Relaxed structures: P63/mmc InGaO3(0001) on P-3m1 Nd2O3(01-11)

8 cells of InGaO3(0001) on 3 of Nd2O3(01-11), with [4-510] along [10-1-1]; the film is strained by +3.1% and +0.1% in the plane and −1.4% along its normal. The learned potential PET-MAD placed the film on the substrate, for up to three pairs of terminations. DFT then relaxed up to 6 Å on each side of the interface, with the rest of the substrate held and the rest of the film rigid, and the same atoms of each slab alone.

The interface (24 Ga, 24 In, 42 Nd and 135 O atoms), relaxed in r2SCAN+rVV10:
225
Lattice="5.7618 6.8462 0 -5.7618 6.8462 0 0 0 53.76" pbc="T T F"
O -1.921 5.877 6.982
O 1.92 5.877 6.982
O 0 12.723 6.982
Nd -3.844 4.708 7.623
Nd -0.003 4.708 7.623
Nd 3.838 4.708 7.623
O -1.92 2.781 8.017
O 1.921 2.781 8.017
O 0.001 9.628 8.017
Nd -0.001 1.029 8.144
Nd -1.922 7.875 8.144
Nd 1.92 7.875 8.144
O -3.84 6.766 8.856
O 0.001 6.766 8.856
O 3.842 6.766 8.856
O 0.001 4.229 9.911
O -1.919 11.076 9.911
O 1.922 11.076 9.911
Nd -1.921 3.062 10.6
Nd 1.92 3.062 10.6
Nd 0 9.909 10.6
O -0.001 1.26 10.793
O -1.921 8.106 10.793
O 1.92 8.106 10.793
Nd -3.84 6.3 11.139
Nd 0.001 6.3 11.139
Nd 3.842 6.3 11.139
O -1.918 5.154 11.818
O 1.923 5.154 11.818
O 0.002 12 11.818
O -1.921 2.55 12.972
O 1.921 2.55 12.972
O 0 9.396 12.972
Nd 0 1.449 13.629
Nd -1.921 8.296 13.629
Nd 1.921 8.296 13.629
O -3.841 6.465 13.881
O 0 6.465 13.881
O 3.841 6.466 13.881
Nd -1.921 4.635 14.132
Nd 1.921 4.635 14.132
Nd 0 11.482 14.132
O 0 3.535 14.789
O -1.921 10.382 14.789
O 1.921 10.382 14.789
O 0 0.933 15.88
O -1.921 7.779 15.88
O 1.921 7.779 15.88
Nd -3.841 6.679 16.537
Nd 0 6.679 16.537
Nd 3.841 6.679 16.537
O -1.921 4.849 16.788
O 1.921 4.849 16.788
O 0 11.695 16.788
Nd 0 3.019 17.039
Nd -1.921 9.865 17.039
Nd 1.921 9.865 17.039
O -3.841 8.765 17.697
O 0 8.765 17.697
O 3.841 8.765 17.697
O -3.841 6.163 18.787
O 0 6.163 18.787
O 3.841 6.163 18.787
Nd -1.921 5.063 19.444
Nd 1.921 5.063 19.444
Nd 0 11.909 19.444
O 0 3.233 19.696
O -1.921 10.079 19.696
O 1.921 10.079 19.696
Nd -3.841 8.249 19.947
Nd 0 8.249 19.947
Nd 3.841 8.249 19.947
O 0 0.302 20.604
O -1.921 7.149 20.604
O 1.921 7.149 20.604
O -1.956 4.533 21.698
O 1.926 4.488 21.673
O 0.031 11.343 21.693
Nd -0.027 3.438 22.335
Nd -1.903 10.248 22.331
Nd 1.939 10.254 22.464
O 3.821 8.438 22.627
O -3.892 8.447 22.72
O 0.09 8.482 22.712
Nd 1.956 6.632 22.834
Nd -1.962 6.608 22.885
Nd -0.003 13.446 22.872
O 0.002 5.548 23.421
O 3.836 5.437 23.458
O -3.852 5.473 23.596
O -0.117 2.999 24.607
O -1.901 9.709 24.582
O 2.041 9.824 24.824
O 5.696 6.916 25.287
Nd -3.922 8.715 25.257
Nd 0.039 8.65 25.281
O -1.967 6.801 25.395
O 1.969 6.848 25.354
Nd 3.963 8.643 25.51
Nd 3.755 5.003 25.65
Nd 0.084 5.109 25.668
Nd -3.737 5.087 25.87
O 1.916 3.873 26.279
O -0.12 10.72 26.41
O -1.754 3.825 26.877
O 0.022 1.828 27.615
O 0.284 8.575 27.72
O 0.858 12.37 28.017
O 0.259 5.373 28.061
Ga -0.467 3.582 28.204
Ga 0.143 10.451 28.186
Ga -5.168 7.231 28.616
Ga 0.586 7.062 28.686
O 1.914 7.952 29.825
O -3.85 8.078 29.814
O -0.527 10.292 29.927
O -0.648 3.359 30.06
O 2.267 4.97 30.134
O 5.168 6.83 30.083
O -3.47 4.944 30.212
O -0.609 6.838 30.166
In -2.591 6.731 30.972
In 3.192 6.703 30.998
In 0.378 5.055 31.126
In -2.519 10.249 31.062
In 0.384 11.929 31.119
In -2.512 3.418 31.214
In 0.311 1.63 31.253
In 0.332 8.455 31.258
O 1.3 3.29 32.137
O 4.231 5.051 32.128
O -1.692 8.539 32.053
O 4.068 8.488 32.095
O 1.277 10.121 32.149
O -1.524 5.085 32.164
O 1.306 6.745 32.194
O -4.466 6.772 32.181
O 0.366 1.625 34.076
O -2.515 3.337 34.076
Ga 1.309 3.337 34.076
Ga -1.572 5.048 34.076
O 0.366 5.048 34.076
Ga 4.19 5.048 34.076
Ga -4.453 6.76 34.076
O -2.515 6.76 34.076
Ga 1.309 6.76 34.076
O 3.247 6.76 34.076
Ga -1.572 8.472 34.076
O 0.366 8.471 34.076
Ga 4.19 8.472 34.076
O -2.515 10.183 34.076
Ga 1.309 10.183 34.076
O 0.366 11.895 34.076
O 1.288 3.337 36.017
O -1.593 5.048 36.017
O 4.169 5.048 36.017
O -4.474 6.76 36.017
O 1.288 6.76 36.017
O -1.593 8.471 36.017
O 4.169 8.471 36.017
O 1.288 10.183 36.017
In 0.335 1.625 37.041
In -2.546 3.337 37.041
In 0.335 5.048 37.041
In -2.546 6.76 37.041
In 3.216 6.76 37.041
In 0.335 8.471 37.041
In -2.546 10.183 37.041
In 0.335 11.894 37.041
O -0.618 3.335 38.066
O -3.499 5.047 38.066
O 2.263 5.047 38.066
O -0.618 6.758 38.066
O 5.143 6.758 38.066
O -3.499 8.47 38.066
O 2.262 8.47 38.066
O -0.618 10.182 38.066
O 0.302 1.623 40.007
O -2.579 3.334 40.007
Ga -0.641 3.335 40.007
Ga -3.522 5.046 40.007
O 0.302 5.046 40.007
Ga 2.24 5.046 40.007
O -2.579 6.757 40.007
Ga -0.641 6.758 40.007
O 3.183 6.757 40.007
Ga 5.121 6.758 40.007
Ga -3.522 8.47 40.007
O 0.302 8.469 40.007
Ga 2.24 8.47 40.007
O -2.579 10.18 40.007
Ga -0.641 10.181 40.007
O 0.302 11.892 40.007
O -3.471 5.048 41.914
O 2.291 5.048 41.914
O -3.471 8.472 41.914
O 2.291 8.472 41.914
O -0.638 3.335 41.979
O -0.638 6.758 41.979
O 5.124 6.758 41.979
O -0.638 10.181 41.979
In -2.582 3.336 42.894
In -2.582 6.759 42.894
In 3.18 6.759 42.894
In -2.582 10.182 42.894
In 0.39 1.625 43.034
In 0.39 5.048 43.034
In 0.39 8.471 43.034
In 0.39 11.894 43.034
O 1.33 3.337 43.965
O -4.431 6.76 43.965
O 1.33 6.76 43.965
O 1.33 10.183 43.965
O -1.622 5.049 44.07
O 4.14 5.049 44.07
O -1.622 8.472 44.07
O 4.14 8.472 44.07
Ga -1.919 5.047 45.863
Ga 3.843 5.047 45.863
Ga -1.919 8.47 45.863
Ga 3.843 8.47 45.863
O -1.973 3.335 46.512
O -1.973 6.758 46.512
O 3.789 6.758 46.512
O -1.973 10.181 46.512

The strained slab of P63/mmc InGaO3(0001) alone (24 Ga, 24 In and 72 O atoms), relaxed in r2SCAN+rVV10:
120
Lattice="5.7618 6.8462 0 -5.7618 6.8462 0 0 0 32" pbc="T T F"
O -0.207 1.649 6.555
O -0.207 5.073 6.555
O -0.207 8.496 6.555
O -0.207 11.919 6.555
Ga -0.258 3.361 7.197
Ga -0.258 6.784 7.197
Ga 5.504 6.784 7.197
Ga -0.258 10.207 7.197
O -0.582 3.361 8.979
O -0.582 6.785 8.979
O 5.18 6.785 8.979
O -0.582 10.208 8.979
O -3.539 5.074 9.071
O 2.223 5.074 9.071
O -3.539 8.497 9.071
O 2.223 8.497 9.071
In -2.595 3.362 10.007
In -2.595 6.785 10.007
In 3.167 6.785 10.007
In -2.595 10.208 10.007
In 0.378 1.65 10.154
In 0.378 5.073 10.154
In 0.378 8.496 10.154
In 0.378 11.92 10.154
O 1.269 3.362 11.128
O -1.569 5.074 11.062
O 4.193 5.074 11.062
O -4.493 6.785 11.128
O 1.269 6.785 11.128
O -1.569 8.497 11.062
O 4.193 8.497 11.062
O 1.269 10.208 11.128
O 0.379 1.651 13.033
O -2.502 3.363 13.033
Ga 1.321 3.363 13.033
Ga -1.56 5.074 13.033
O 0.379 5.074 13.033
Ga 4.202 5.074 13.033
Ga -4.441 6.786 13.033
O -2.502 6.786 13.033
Ga 1.321 6.786 13.033
O 3.26 6.786 13.033
Ga -1.56 8.498 13.033
O 0.379 8.498 13.033
Ga 4.202 8.498 13.033
O -2.502 10.209 13.033
Ga 1.321 10.209 13.033
O 0.379 11.921 13.033
O 1.3 3.363 14.974
O -1.581 5.074 14.974
O 4.181 5.074 14.974
O -4.462 6.786 14.974
O 1.3 6.786 14.974
O -1.581 8.498 14.974
O 4.181 8.498 14.974
O 1.3 10.209 14.974
In 0.347 1.651 15.998
In -2.534 3.363 15.998
In 0.347 5.074 15.998
In -2.534 6.786 15.998
In 3.228 6.786 15.998
In 0.347 8.497 15.998
In -2.534 10.209 15.998
In 0.347 11.92 15.998
O -0.606 3.361 17.023
O -3.487 5.073 17.023
O 2.275 5.073 17.023
O -0.606 6.785 17.023
O 5.156 6.785 17.023
O -3.487 8.496 17.023
O 2.275 8.496 17.023
O -0.606 10.208 17.023
O 0.314 1.649 18.965
O -2.567 3.36 18.965
Ga -0.629 3.361 18.964
Ga -3.51 5.072 18.964
O 0.314 5.072 18.965
Ga 2.252 5.072 18.964
O -2.567 6.783 18.965
Ga -0.629 6.784 18.964
O 3.195 6.783 18.965
Ga 5.133 6.784 18.964
Ga -3.51 8.496 18.964
O 0.314 8.495 18.965
Ga 2.252 8.496 18.964
O -2.567 10.206 18.965
Ga -0.629 10.207 18.964
O 0.314 11.918 18.965
O -0.626 3.361 20.936
O -3.459 5.075 20.872
O 2.303 5.075 20.872
O -0.626 6.784 20.936
O 5.136 6.784 20.936
O -3.459 8.498 20.872
O 2.303 8.498 20.872
O -0.626 10.207 20.936
In -2.57 3.362 21.851
In -2.57 6.785 21.851
In 3.192 6.785 21.851
In -2.57 10.209 21.851
In 0.403 1.651 21.991
In 0.403 5.074 21.991
In 0.403 8.497 21.991
In 0.403 11.92 21.991
O 1.343 3.363 22.922
O -4.419 6.786 22.922
O 1.343 6.786 22.922
O 1.343 10.209 22.922
O -1.609 5.075 23.027
O 4.153 5.075 23.027
O -1.609 8.498 23.027
O 4.153 8.498 23.027
Ga -1.906 5.073 24.821
Ga 3.855 5.073 24.821
Ga -1.907 8.496 24.821
Ga 3.855 8.496 24.821
O -1.961 3.361 25.47
O -1.961 6.784 25.47
O 3.801 6.784 25.47
O -1.961 10.207 25.47
